Relaxed structures from a DFT study of these cases:
- a 2-atom Cu cluster on Ge(100)-(2×1), with one H on each dimer atom
- a single Cu adatom on Ge(100)-(2×1), with one H on each dimer atom
- a 3-atom Cu cluster on Ge(100)-(2×1), with one H on each dimer atom
- a 4-atom Cu cluster on Ge(100)-(2×1), with one H on each dimer atom
- a 5-atom Cu cluster on Ge(100)-(2×1), with one H on each dimer atom
- a 6-atom Cu cluster on Ge(100)-(2×1), with one H on each dimer atom

They can include metastable forms and reference structures, such as a clean host or a free molecule. Learned potentials proposed many of the starting structures, and made any amorphous part.

A slab (Cu3Ge56H24, net moment 0.7 μB), relaxed in r2SCAN+rVV10 with the first 32 atoms held:
83
Lattice="11.3135 0 0 0 11.3135 0 0 0 29.2" pbc="T T F"
H 3.676 0.85 2.007
H 9.33 0.848 2
H 4.807 1.982 2.007
H 10.466 1.984 2
H 0.845 3.676 2
H 6.504 3.679 2.007
H 1.981 4.812 2
H 7.635 4.81 2.007
H 3.673 6.505 2
H 9.332 6.507 2.007
H 4.81 7.641 2
H 10.464 7.638 2.007
H 0.847 9.335 2.007
H 6.502 9.333 2
H 1.979 10.467 2.007
H 7.638 10.469 2
Ge 2.827 0.002 2.937
Ge 8.484 0.002 2.937
Ge -0.001 2.83 2.937
Ge 5.656 2.83 2.937
Ge 2.827 5.659 2.937
Ge 8.484 5.659 2.937
Ge -0.001 8.487 2.937
Ge 5.656 8.487 2.937
Ge 1.413 1.416 4.352
Ge 7.07 1.416 4.352
Ge 4.241 4.244 4.352
Ge 9.898 4.244 4.352
Ge 1.413 7.073 4.352
Ge 7.07 7.073 4.352
Ge 4.241 9.901 4.352
Ge 9.898 9.901 4.352
Ge 11.289 0.028 5.766
Ge 2.816 2.834 5.76
Ge 8.498 2.813 5.765
Ge 0.021 5.638 5.753
Ge 5.649 5.673 5.762
Ge 2.846 8.47 5.753
Ge 8.458 8.509 5.763
Ge 5.673 11.299 5.765
Ge 4.244 1.411 7.119
Ge 7.072 4.242 7.118
Ge 9.9 7.071 7.083
Ge 1.417 9.903 7.088
Ge 1.412 4.227 7.218
Ge 4.256 7.085 7.218
Ge 9.885 1.421 7.254
Ge 7.062 9.909 7.251
Ge 11.272 8.527 8.448
Ge 5.642 2.843 8.504
Ge 8.519 5.649 8.475
Ge 2.838 11.283 8.486
Ge 2.831 5.662 8.633
Ge 8.457 0.019 8.733
Ge 11.309 2.835 8.709
Ge 5.654 8.491 8.721
Ge 1.328 7.132 9.911
Ge 1.446 1.295 9.986
Ge 4.278 4.236 10.049
Ge 7.206 7.039 9.987
Ge 9.951 9.837 10.032
Ge 6.971 1.513 10.064
Ge 9.847 4.319 10.057
Ge 4.18 9.974 10.081
Ge 3.306 2.255 11.227
Ge 6.284 5.153 11.222
Ge 7.99 3.351 11.332
Ge 10.803 6.22 11.292
Ge 9.036 7.97 11.311
Ge 2.238 9.024 11.254
Ge 0.486 10.786 11.31
Ge 5.116 0.546 11.358
Cu 2.657 4.383 12.19
Cu 2.172 6.71 12.215
Cu 4.372 5.897 12.43
H 2.757 2.789 12.711
H 0.006 5.932 12.74
H 2.507 8.365 12.732
H 5.449 0.228 12.825
H 8.311 3.02 12.799
H 5.934 5.663 12.803
H 8.641 8.331 12.753
H 0.14 11.16 12.761

A slab (Cu3Ge56H24), relaxed in r2SCAN+rVV10 with the first 32 atoms held:
83
Lattice="11.3135 0 0 0 11.3135 0 0 0 29.2" pbc="T T F"
H 3.676 0.85 2.007
H 9.33 0.848 2
H 4.807 1.982 2.007
H 10.466 1.984 2
H 0.845 3.676 2
H 6.504 3.679 2.007
H 1.981 4.812 2
H 7.635 4.81 2.007
H 3.673 6.505 2
H 9.332 6.507 2.007
H 4.81 7.641 2
H 10.464 7.638 2.007
H 0.847 9.335 2.007
H 6.502 9.333 2
H 1.979 10.467 2.007
H 7.638 10.469 2
Ge 2.827 0.002 2.937
Ge 8.484 0.002 2.937
Ge -0.001 2.83 2.937
Ge 5.656 2.83 2.937
Ge 2.827 5.659 2.937
Ge 8.484 5.659 2.937
Ge -0.001 8.487 2.937
Ge 5.656 8.487 2.937
Ge 1.413 1.416 4.352
Ge 7.07 1.416 4.352
Ge 4.241 4.244 4.352
Ge 9.898 4.244 4.352
Ge 1.413 7.073 4.352
Ge 7.07 7.073 4.352
Ge 4.241 9.901 4.352
Ge 9.898 9.901 4.352
Ge 2.816 2.84 5.749
Ge 0.007 5.649 5.749
Ge 11.289 0.028 5.765
Ge 8.509 2.808 5.765
Ge 5.641 5.676 5.757
Ge 2.843 8.473 5.758
Ge 8.458 8.508 5.766
Ge 5.675 11.291 5.765
Ge 4.24 1.413 7.106
Ge 7.087 4.259 7.098
Ge 9.894 7.073 7.105
Ge 1.426 9.919 7.098
Ge 1.388 4.221 7.192
Ge 4.259 7.091 7.228
Ge 9.901 1.42 7.264
Ge 7.046 9.88 7.259
Ge 2.827 0.012 8.494
Ge 5.698 2.809 8.458
Ge 8.493 5.662 8.493
Ge 11.29 8.532 8.458
Ge 2.811 5.646 8.585
Ge 0.02 2.853 8.713
Ge 8.468 11.301 8.697
Ge 5.631 8.466 8.759
Ge 1.52 1.395 10.027
Ge 7.012 1.472 10.027
Ge 9.874 4.354 10.026
Ge 9.952 9.846 10.027
Ge 4.412 4.103 10.097
Ge 7.166 6.999 10.059
Ge 1.268 7.247 10.1
Ge 4.164 9.999 10.061
Cu 2.811 5.646 10.924
Ge 5.167 0.516 11.325
Ge 3.409 2.248 11.349
Ge 8.103 3.259 11.294
Ge 6.39 5.022 11.3
Ge 10.726 6.243 11.35
Ge 8.995 8.002 11.325
Ge 2.187 9.224 11.305
Ge 0.424 10.939 11.296
Cu 4.453 5.631 12.562
Cu 2.797 7.285 12.565
H 8.463 2.881 12.739
H 0.04 11.304 12.738
H 5.56 0.122 12.757
H 3.032 2.649 12.786
H 11.127 5.866 12.787
H 8.598 8.396 12.757
H 6.016 5.319 12.916
H 2.484 8.847 12.921

A slab (Cu3Ge56H24), relaxed in r2SCAN+rVV10 with the first 32 atoms held:
83
Lattice="11.3135 0 0 0 11.3135 0 0 0 29.2" pbc="T T F"
H 3.676 0.85 2.007
H 9.33 0.848 2
H 4.807 1.982 2.007
H 10.466 1.984 2
H 0.845 3.676 2
H 6.504 3.679 2.007
H 1.981 4.812 2
H 7.635 4.81 2.007
H 3.673 6.505 2
H 9.332 6.507 2.007
H 4.81 7.641 2
H 10.464 7.638 2.007
H 0.847 9.335 2.007
H 6.502 9.333 2
H 1.979 10.467 2.007
H 7.638 10.469 2
Ge 2.827 0.002 2.937
Ge 8.484 0.002 2.937
Ge -0.001 2.83 2.937
Ge 5.656 2.83 2.937
Ge 2.827 5.659 2.937
Ge 8.484 5.659 2.937
Ge -0.001 8.487 2.937
Ge 5.656 8.487 2.937
Ge 1.413 1.416 4.352
Ge 7.07 1.416 4.352
Ge 4.241 4.244 4.352
Ge 9.898 4.244 4.352
Ge 1.413 7.073 4.352
Ge 7.07 7.073 4.352
Ge 4.241 9.901 4.352
Ge 9.898 9.901 4.352
Ge 0.02 5.637 5.75
Ge 11.287 0.035 5.76
Ge 2.813 2.831 5.761
Ge 8.499 2.812 5.765
Ge 5.654 5.672 5.761
Ge 2.849 8.466 5.75
Ge 8.45 8.512 5.761
Ge 5.673 11.301 5.764
Ge 4.244 1.409 7.126
Ge 7.077 4.242 7.125
Ge 9.892 7.067 7.073
Ge 1.419 9.908 7.074
Ge 1.405 4.223 7.218
Ge 4.262 7.08 7.218
Ge 9.886 1.426 7.257
Ge 7.059 9.914 7.257
Ge 11.257 8.542 8.415
Ge 5.625 2.861 8.51
Ge 8.534 5.641 8.487
Ge 2.845 11.266 8.487
Ge 2.827 5.658 8.615
Ge 8.455 0.03 8.733
Ge 11.312 2.828 8.722
Ge 5.657 8.487 8.723
Ge 1.328 7.156 9.846
Ge 1.455 1.273 9.986
Ge 7.213 7.031 9.985
Ge 9.956 9.844 10.02
Ge 6.957 1.529 10.063
Ge 4.248 4.239 10.065
Ge 9.847 4.311 10.095
Ge 4.175 9.952 10.095
Ge 3.308 2.233 11.233
Ge 6.256 5.178 11.234
Ge 10.825 6.258 11.257
Ge 9.04 7.984 11.304
Ge 2.228 8.973 11.257
Ge 0.503 10.759 11.305
Ge 5.116 0.532 11.358
Ge 7.955 3.368 11.357
Cu 1.925 6.556 12.239
Cu 2.58 4.272 12.274
Cu 4.207 5.891 12.258
H 2.744 2.693 12.748
H 5.787 5.743 12.743
H 0.227 6.078 12.707
H 2.408 8.256 12.706
H 5.459 0.227 12.825
H 8.26 3.026 12.825
H 8.659 8.338 12.751
H 0.148 11.14 12.752

A slab (Cu3Ge56H24), relaxed in r2SCAN+rVV10 with the first 32 atoms held:
83
Lattice="11.3135 0 0 0 11.3135 0 0 0 29.2" pbc="T T F"
H 3.676 0.85 2.007
H 9.33 0.848 2
H 4.807 1.982 2.007
H 10.466 1.984 2
H 0.845 3.676 2
H 6.504 3.679 2.007
H 1.981 4.812 2
H 7.635 4.81 2.007
H 3.673 6.505 2
H 9.332 6.507 2.007
H 4.81 7.641 2
H 10.464 7.638 2.007
H 0.847 9.335 2.007
H 6.502 9.333 2
H 1.979 10.467 2.007
H 7.638 10.469 2
Ge 2.827 0.002 2.937
Ge 8.484 0.002 2.937
Ge -0.001 2.83 2.937
Ge 5.656 2.83 2.937
Ge 2.827 5.659 2.937
Ge 8.484 5.659 2.937
Ge -0.001 8.487 2.937
Ge 5.656 8.487 2.937
Ge 1.413 1.416 4.352
Ge 7.07 1.416 4.352
Ge 4.241 4.244 4.352
Ge 9.898 4.244 4.352
Ge 1.413 7.073 4.352
Ge 7.07 7.073 4.352
Ge 4.241 9.901 4.352
Ge 9.898 9.901 4.352
Ge 11.287 0.021 5.764
Ge 8.503 2.805 5.765
Ge 2.804 2.855 5.765
Ge 0.024 5.636 5.765
Ge 5.646 5.668 5.75
Ge 2.837 8.477 5.751
Ge 8.472 8.503 5.755
Ge 5.671 11.303 5.755
Ge 4.254 1.431 7.1
Ge 7.069 4.24 7.106
Ge 9.913 7.085 7.1
Ge 1.409 9.9 7.106
Ge 4.214 7.045 7.199
Ge 7.088 9.919 7.22
Ge 9.867 1.385 7.256
Ge 1.413 4.244 7.264
Ge 2.81 0.04 8.461
Ge 5.656 2.837 8.493
Ge 8.522 5.641 8.46
Ge 0.006 8.487 8.493
Ge 5.645 8.476 8.585
Ge 11.289 2.807 8.688
Ge 2.845 5.677 8.713
Ge 8.454 11.286 8.764
Ge 1.456 1.351 10.02
Ge 4.344 4.217 10.022
Ge 9.833 4.287 10.019
Ge 1.385 7.176 10.022
Ge 6.979 1.504 10.066
Ge 7.231 6.914 10.111
Ge 9.987 9.81 10.066
Ge 4.083 10.062 10.112
Cu 5.811 8.643 10.905
Ge 4.989 0.74 11.307
Ge 3.23 2.457 11.286
Ge 7.988 3.335 11.325
Ge 10.939 6.061 11.285
Ge 9.222 7.82 11.307
Ge 0.503 10.82 11.326
Ge 6.228 5.064 11.355
Ge 2.232 9.059 11.355
Cu 7.369 8.551 12.622
Cu 5.718 10.201 12.622
H 2.845 2.83 12.726
H 11.311 5.675 12.725
H 8.394 2.942 12.755
H 5.845 5.466 12.79
H 2.634 8.676 12.79
H 0.11 11.226 12.755
H 5.26 0.412 12.944
H 8.894 8.091 12.944

A slab (Cu3Ge56H24, net moment 1 μB), relaxed in r2SCAN+rVV10 with the first 32 atoms held:
83
Lattice="11.3135 0 0 0 11.3135 0 0 0 29.2" pbc="T T F"
H 3.676 0.85 2.007
H 9.33 0.848 2
H 4.807 1.982 2.007
H 10.466 1.984 2
H 0.845 3.676 2
H 6.504 3.679 2.007
H 1.981 4.812 2
H 7.635 4.81 2.007
H 3.673 6.505 2
H 9.332 6.507 2.007
H 4.81 7.641 2
H 10.464 7.638 2.007
H 0.847 9.335 2.007
H 6.502 9.333 2
H 1.979 10.467 2.007
H 7.638 10.469 2
Ge 2.827 0.002 2.937
Ge 8.484 0.002 2.937
Ge -0.001 2.83 2.937
Ge 5.656 2.83 2.937
Ge 2.827 5.659 2.937
Ge 8.484 5.659 2.937
Ge -0.001 8.487 2.937
Ge 5.656 8.487 2.937
Ge 1.413 1.416 4.352
Ge 7.07 1.416 4.352
Ge 4.241 4.244 4.352
Ge 9.898 4.244 4.352
Ge 1.413 7.073 4.352
Ge 7.07 7.073 4.352
Ge 4.241 9.901 4.352
Ge 9.898 9.901 4.352
Ge 11.297 0.015 5.744
Ge 8.488 2.814 5.754
Ge 2.803 2.859 5.758
Ge 0.014 5.658 5.757
Ge 5.635 5.674 5.764
Ge 2.851 8.449 5.772
Ge 8.462 8.511 5.763
Ge 5.691 11.289 5.752
Ge 4.272 1.434 7.063
Ge 7.067 4.249 7.113
Ge 9.908 7.099 7.11
Ge 1.422 9.912 7.088
Ge 9.876 1.39 7.203
Ge 1.4 4.263 7.24
Ge 4.226 7.026 7.281
Ge 7.068 9.891 7.264
Ge 2.916 11.292 8.411
Ge 5.649 2.823 8.481
Ge 8.5 5.669 8.467
Ge 11.306 8.542 8.485
Ge 11.294 2.806 8.63
Ge 8.483 0.01 8.71
Ge 5.655 8.454 8.708
Ge 2.804 5.603 8.803
Ge 1.582 1.37 9.875
Ge 6.995 1.489 10.005
Ge 9.836 4.272 9.996
Ge 7.151 6.979 10.022
Ge 1.372 7.224 10.015
Ge 4.21 9.985 10.003
Ge 4.337 4.061 10.137
Ge 9.956 9.857 10.068
Cu 1.945 3.743 10.529
Ge 10.806 6.252 11.218
Ge 0.584 10.877 11.211
Ge 5.167 0.51 11.284
Ge 7.953 3.351 11.274
Ge 6.199 5.128 11.308
Ge 8.974 7.981 11.312
Ge 2.332 9.087 11.282
Ge 3.417 2.258 11.802
Cu 0.027 4.094 12.064
Cu 1.072 1.953 12.25
H 0.421 0.261 12.662
H 8.342 2.965 12.709
H 11.178 5.685 12.72
H 2.683 8.723 12.734
H 5.662 11.305 12.652
H 5.864 5.519 12.756
H 8.605 8.313 12.768
H 11.193 2.763 12.978

A slab (Cu3Ge56H24), relaxed in PBEsol with the first 32 atoms held:
83
Lattice="11.3135 0 0 0 11.3135 0 0 0 29.2" pbc="T T F"
H 3.676 0.85 2.007
H 9.33 0.848 2
H 4.807 1.982 2.007
H 10.466 1.984 2
H 0.845 3.676 2
H 6.504 3.679 2.007
H 1.981 4.812 2
H 7.635 4.81 2.007
H 3.673 6.505 2
H 9.332 6.507 2.007
H 4.81 7.641 2
H 10.464 7.638 2.007
H 0.847 9.335 2.007
H 6.502 9.333 2
H 1.979 10.467 2.007
H 7.638 10.469 2
Ge 2.827 0.002 2.937
Ge 8.484 0.002 2.937
Ge -0.001 2.83 2.937
Ge 5.656 2.83 2.937
Ge 2.827 5.659 2.937
Ge 8.484 5.659 2.937
Ge -0.001 8.487 2.937
Ge 5.656 8.487 2.937
Ge 1.413 1.416 4.352
Ge 7.07 1.416 4.352
Ge 4.241 4.244 4.352
Ge 9.898 4.244 4.352
Ge 1.413 7.073 4.352
Ge 7.07 7.073 4.352
Ge 4.241 9.901 4.352
Ge 9.898 9.901 4.352
Ge 11.29 0.028 5.772
Ge 2.817 2.838 5.754
Ge 8.51 2.807 5.772
Ge 0.008 5.648 5.754
Ge 5.642 5.675 5.764
Ge 2.844 8.473 5.765
Ge 8.458 8.508 5.77
Ge 5.677 11.289 5.769
Ge 4.24 1.409 7.115
Ge 7.089 4.26 7.114
Ge 9.892 7.07 7.115
Ge 1.429 9.92 7.114
Ge 1.383 4.214 7.201
Ge 4.263 7.094 7.241
Ge 9.902 1.419 7.277
Ge 7.049 9.88 7.268
Ge 2.83 0.013 8.519
Ge 5.699 2.806 8.474
Ge 8.495 5.66 8.518
Ge 11.288 8.529 8.474
Ge 2.81 5.64 8.595
Ge 0.019 2.85 8.734
Ge 8.469 11.3 8.714
Ge 5.639 8.469 8.777
Ge 7.013 1.473 10.05
Ge 1.525 1.397 10.054
Ge 4.409 4.107 10.111
Ge 9.88 4.356 10.055
Ge 7.175 7.007 10.084
Ge 1.276 7.239 10.11
Ge 9.955 9.844 10.05
Ge 4.177 10.005 10.085
Cu 2.803 5.633 10.941
Ge 8.104 3.26 11.319
Ge 6.39 5.024 11.316
Ge 2.194 9.22 11.315
Ge 0.43 10.934 11.318
Ge 5.17 0.526 11.357
Ge 3.411 2.257 11.38
Ge 10.74 6.242 11.379
Ge 9.008 8 11.357
Cu 4.453 5.626 12.568
Cu 2.793 7.283 12.568
H 5.568 0.127 12.8
H 3.034 2.657 12.83
H 8.455 2.882 12.779
H 11.139 5.865 12.83
H 8.607 8.396 12.799
H 0.053 11.284 12.778
H 5.998 5.309 12.956
H 2.477 8.829 12.955

A slab (Cu3Ge56H24), relaxed in rev-vdW-DF2 with the first 32 atoms held:
83
Lattice="11.3135 0 0 0 11.3135 0 0 0 29.2" pbc="T T F"
H 3.676 0.85 2.007
H 9.33 0.848 2
H 4.807 1.982 2.007
H 10.466 1.984 2
H 0.845 3.676 2
H 6.504 3.679 2.007
H 1.981 4.812 2
H 7.635 4.81 2.007
H 3.673 6.505 2
H 9.332 6.507 2.007
H 4.81 7.641 2
H 10.464 7.638 2.007
H 0.847 9.335 2.007
H 6.502 9.333 2
H 1.979 10.467 2.007
H 7.638 10.469 2
Ge 2.827 0.002 2.937
Ge 8.484 0.002 2.937
Ge -0.001 2.83 2.937
Ge 5.656 2.83 2.937
Ge 2.827 5.659 2.937
Ge 8.484 5.659 2.937
Ge -0.001 8.487 2.937
Ge 5.656 8.487 2.937
Ge 1.413 1.416 4.352
Ge 7.07 1.416 4.352
Ge 4.241 4.244 4.352
Ge 9.898 4.244 4.352
Ge 1.413 7.073 4.352
Ge 7.07 7.073 4.352
Ge 4.241 9.901 4.352
Ge 9.898 9.901 4.352
Ge 11.291 0.026 5.8
Ge 2.82 2.84 5.789
Ge 8.508 2.809 5.8
Ge 0.009 5.651 5.789
Ge 5.643 5.673 5.793
Ge 2.842 8.474 5.794
Ge 8.459 8.504 5.8
Ge 5.673 11.29 5.799
Ge 4.239 1.408 7.18
Ge 7.089 4.26 7.175
Ge 9.89 7.07 7.18
Ge 1.429 9.92 7.175
Ge 9.899 1.416 7.325
Ge 1.394 4.226 7.27
Ge 4.259 7.09 7.291
Ge 7.032 9.863 7.318
Ge 2.83 0.008 8.611
Ge 5.702 2.804 8.566
Ge 8.491 5.66 8.611
Ge 11.286 8.533 8.566
Ge 2.824 5.655 8.713
Ge 0.022 2.853 8.798
Ge 8.455 11.286 8.769
Ge 5.622 8.453 8.868
Ge 1.513 1.407 10.156
Ge 7.014 1.441 10.153
Ge 4.403 4.084 10.241
Ge 9.891 4.343 10.156
Ge 7.15 6.984 10.214
Ge 1.253 7.235 10.24
Ge 9.923 9.845 10.153
Ge 4.154 9.981 10.214
Cu 3.037 5.868 11.081
Ge 8.149 3.198 11.446
Ge 0.368 10.979 11.447
Ge 5.171 0.496 11.503
Ge 3.394 2.246 11.53
Ge 6.406 4.967 11.469
Ge 10.729 6.226 11.53
Ge 8.979 8.002 11.502
Ge 2.137 9.236 11.47
H 11.282 0.048 12.901
H 5.595 0.087 12.943
H 8.53 2.8 12.901
Cu 4.583 5.757 12.854
Cu 2.928 7.412 12.855
H 8.569 8.425 12.943
H 2.993 2.661 12.976
H 11.145 5.824 12.976
H 6.098 5.223 13.14
H 2.393 8.928 13.14

A slab (Cu3Ge56H24), relaxed in PBEsol with the first 32 atoms held:
83
Lattice="11.3135 0 0 0 11.3135 0 0 0 29.2" pbc="T T F"
H 3.676 0.85 2.007
H 9.33 0.848 2
H 4.807 1.982 2.007
H 10.466 1.984 2
H 0.845 3.676 2
H 6.504 3.679 2.007
H 1.981 4.812 2
H 7.635 4.81 2.007
H 3.673 6.505 2
H 9.332 6.507 2.007
H 4.81 7.641 2
H 10.464 7.638 2.007
H 0.847 9.335 2.007
H 6.502 9.333 2
H 1.979 10.467 2.007
H 7.638 10.469 2
Ge 2.827 0.002 2.937
Ge 8.484 0.002 2.937
Ge -0.001 2.83 2.937
Ge 5.656 2.83 2.937
Ge 2.827 5.659 2.937
Ge 8.484 5.659 2.937
Ge -0.001 8.487 2.937
Ge 5.656 8.487 2.937
Ge 1.413 1.416 4.352
Ge 7.07 1.416 4.352
Ge 4.241 4.244 4.352
Ge 9.898 4.244 4.352
Ge 1.413 7.073 4.352
Ge 7.07 7.073 4.352
Ge 4.241 9.901 4.352
Ge 9.898 9.901 4.352
Ge 11.287 0.022 5.771
Ge 8.504 2.804 5.771
Ge 2.804 2.856 5.772
Ge 0.025 5.635 5.772
Ge 5.646 5.667 5.756
Ge 2.836 8.477 5.756
Ge 8.471 8.503 5.762
Ge 5.672 11.303 5.761
Ge 4.256 1.434 7.112
Ge 7.068 4.238 7.119
Ge 9.916 7.088 7.112
Ge 1.407 9.899 7.119
Ge 4.209 7.04 7.206
Ge 7.091 9.922 7.233
Ge 9.87 1.388 7.268
Ge 1.412 4.244 7.276
Ge 2.807 0.044 8.477
Ge 5.657 2.838 8.518
Ge 8.526 5.638 8.477
Ge 0.006 8.488 8.519
Ge 5.641 8.472 8.592
Ge 11.291 2.809 8.71
Ge 2.843 5.675 8.732
Ge 8.46 11.291 8.78
Ge 1.46 1.353 10.047
Ge 4.346 4.221 10.05
Ge 9.835 4.292 10.048
Ge 1.389 7.177 10.05
Ge 6.992 1.509 10.089
Ge 7.227 6.92 10.121
Ge 9.991 9.824 10.09
Ge 4.089 10.059 10.122
Cu 5.78 8.611 10.917
Ge 4.999 0.736 11.321
Ge 3.239 2.455 11.316
Ge 10.937 6.071 11.316
Ge 9.217 7.83 11.321
Ge 7.988 3.346 11.355
Ge 6.229 5.073 11.381
Ge 2.242 9.06 11.381
Ge 0.514 10.819 11.355
Cu 7.352 8.528 12.618
Cu 5.696 10.183 12.617
H 2.862 2.813 12.774
H 8.392 2.952 12.797
H 5.849 5.478 12.829
H 11.295 5.694 12.774
H 2.646 8.68 12.829
H 0.12 11.224 12.797
H 5.266 0.388 12.98
H 8.869 8.097 12.979

A slab (Cu3Ge56H24), relaxed in rev-vdW-DF2 with the first 32 atoms held:
83
Lattice="11.3135 0 0 0 11.3135 0 0 0 29.2" pbc="T T F"
H 3.676 0.85 2.007
H 9.33 0.848 2
H 4.807 1.982 2.007
H 10.466 1.984 2
H 0.845 3.676 2
H 6.504 3.679 2.007
H 1.981 4.812 2
H 7.635 4.81 2.007
H 3.673 6.505 2
H 9.332 6.507 2.007
H 4.81 7.641 2
H 10.464 7.638 2.007
H 0.847 9.335 2.007
H 6.502 9.333 2
H 1.979 10.467 2.007
H 7.638 10.469 2
Ge 2.827 0.002 2.937
Ge 8.484 0.002 2.937
Ge -0.001 2.83 2.937
Ge 5.656 2.83 2.937
Ge 2.827 5.659 2.937
Ge 8.484 5.659 2.937
Ge -0.001 8.487 2.937
Ge 5.656 8.487 2.937
Ge 1.413 1.416 4.352
Ge 7.07 1.416 4.352
Ge 4.241 4.244 4.352
Ge 9.898 4.244 4.352
Ge 1.413 7.073 4.352
Ge 7.07 7.073 4.352
Ge 4.241 9.901 4.352
Ge 9.898 9.901 4.352
Ge 11.287 0.018 5.799
Ge 8.501 2.805 5.799
Ge 2.806 2.854 5.8
Ge 0.023 5.637 5.8
Ge 5.648 5.668 5.788
Ge 2.837 8.48 5.788
Ge 8.471 8.502 5.794
Ge 5.67 11.302 5.794
Ge 4.256 1.435 7.175
Ge 7.067 4.236 7.18
Ge 9.918 7.087 7.174
Ge 1.404 9.898 7.18
Ge 9.863 1.381 7.316
Ge 1.413 4.245 7.325
Ge 4.22 7.051 7.267
Ge 7.086 9.917 7.292
Ge 2.799 0.049 8.564
Ge 5.657 2.837 8.611
Ge 8.531 5.63 8.564
Ge 0.006 8.488 8.611
Ge 5.647 8.478 8.708
Ge 11.285 2.803 8.772
Ge 2.849 5.68 8.801
Ge 8.453 11.284 8.862
Ge 1.439 1.36 10.155
Ge 6.986 1.496 10.209
Ge 4.341 4.235 10.159
Ge 9.843 4.27 10.155
Ge 7.233 6.911 10.237
Ge 1.404 7.173 10.159
Ge 9.978 9.817 10.209
Ge 4.08 10.064 10.238
Cu 5.813 8.643 11.08
Ge 3.201 2.49 11.45
Ge 10.972 6.032 11.45
Ge 4.973 0.747 11.467
Ge 8.002 3.322 11.502
Ge 6.225 5.072 11.53
Ge 9.229 7.803 11.467
Ge 2.241 9.056 11.531
Ge 0.491 10.833 11.502
Cu 7.375 8.546 12.838
Cu 5.715 10.206 12.838
H 2.807 2.866 12.906
H 8.427 2.915 12.943
H 0.036 5.638 12.906
H 0.084 11.258 12.943
H 5.826 5.488 12.976
H 2.656 8.656 12.977
H 5.243 0.424 13.134
H 8.906 8.073 13.134

A slab (Cu4Ge56H24), relaxed in r2SCAN+rVV10 with the first 32 atoms held:
84
Lattice="11.3135 0 0 0 11.3135 0 0 0 29.2" pbc="T T F"
H 3.676 0.85 2.007
H 9.33 0.848 2
H 4.807 1.982 2.007
H 10.466 1.984 2
H 0.845 3.676 2
H 6.504 3.679 2.007
H 1.981 4.812 2
H 7.635 4.81 2.007
H 3.673 6.505 2
H 9.332 6.507 2.007
H 4.81 7.641 2
H 10.464 7.638 2.007
H 0.847 9.335 2.007
H 6.502 9.333 2
H 1.979 10.467 2.007
H 7.638 10.469 2
Ge 2.827 0.002 2.937
Ge 8.484 0.002 2.937
Ge -0.001 2.83 2.937
Ge 5.656 2.83 2.937
Ge 2.827 5.659 2.937
Ge 8.484 5.659 2.937
Ge -0.001 8.487 2.937
Ge 5.656 8.487 2.937
Ge 1.413 1.416 4.352
Ge 7.07 1.416 4.352
Ge 4.241 4.244 4.352
Ge 9.898 4.244 4.352
Ge 1.413 7.073 4.352
Ge 7.07 7.073 4.352
Ge 4.241 9.901 4.352
Ge 9.898 9.901 4.352
Ge 11.299 0.02 5.758
Ge 2.81 2.843 5.756
Ge 8.511 2.812 5.761
Ge 0.006 5.65 5.752
Ge 5.646 5.666 5.756
Ge 2.838 8.468 5.752
Ge 8.461 8.509 5.772
Ge 5.673 11.296 5.765
Ge 4.237 1.413 7.106
Ge 7.086 4.247 7.105
Ge 9.896 7.074 7.113
Ge 1.414 9.9 7.099
Ge 9.927 1.432 7.239
Ge 1.395 4.242 7.205
Ge 4.234 7.063 7.218
Ge 7.063 9.904 7.261
Ge 2.814 0.002 8.48
Ge 5.651 2.841 8.461
Ge 8.493 5.66 8.499
Ge 11.31 8.498 8.479
Ge 8.501 0.036 8.68
Ge 0.015 2.862 8.714
Ge 2.794 5.645 8.675
Ge 5.62 8.46 8.685
Ge 7.017 1.499 9.986
Ge 7.08 6.984 9.997
Ge 4.152 9.935 9.995
Ge 9.941 9.851 9.997
Ge 1.488 1.381 10.064
Ge 4.309 4.173 10.078
Ge 9.818 4.289 10.087
Ge 1.329 7.192 10.109
Cu 2.098 5.03 11.004
Ge 5.27 0.375 11.243
Ge 3.534 2.168 11.245
Ge 7.917 3.356 11.312
Ge 6.156 5.142 11.319
Ge 10.667 6.379 11.304
Ge 8.836 8.081 11.264
Ge 0.494 10.798 11.289
Ge 2.319 9.033 11.356
Cu 11.253 4.211 12.09
Cu 0.045 1.833 12.213
Cu 1.95 3.256 12.595
H 0.011 0.153 12.703
H 5.769 5.562 12.747
H 8.455 8.486 12.698
H 5.659 11.306 12.681
H 8.283 2.962 12.754
H 10.968 5.842 12.804
H 2.72 8.663 12.793
H 3.303 2.418 12.903
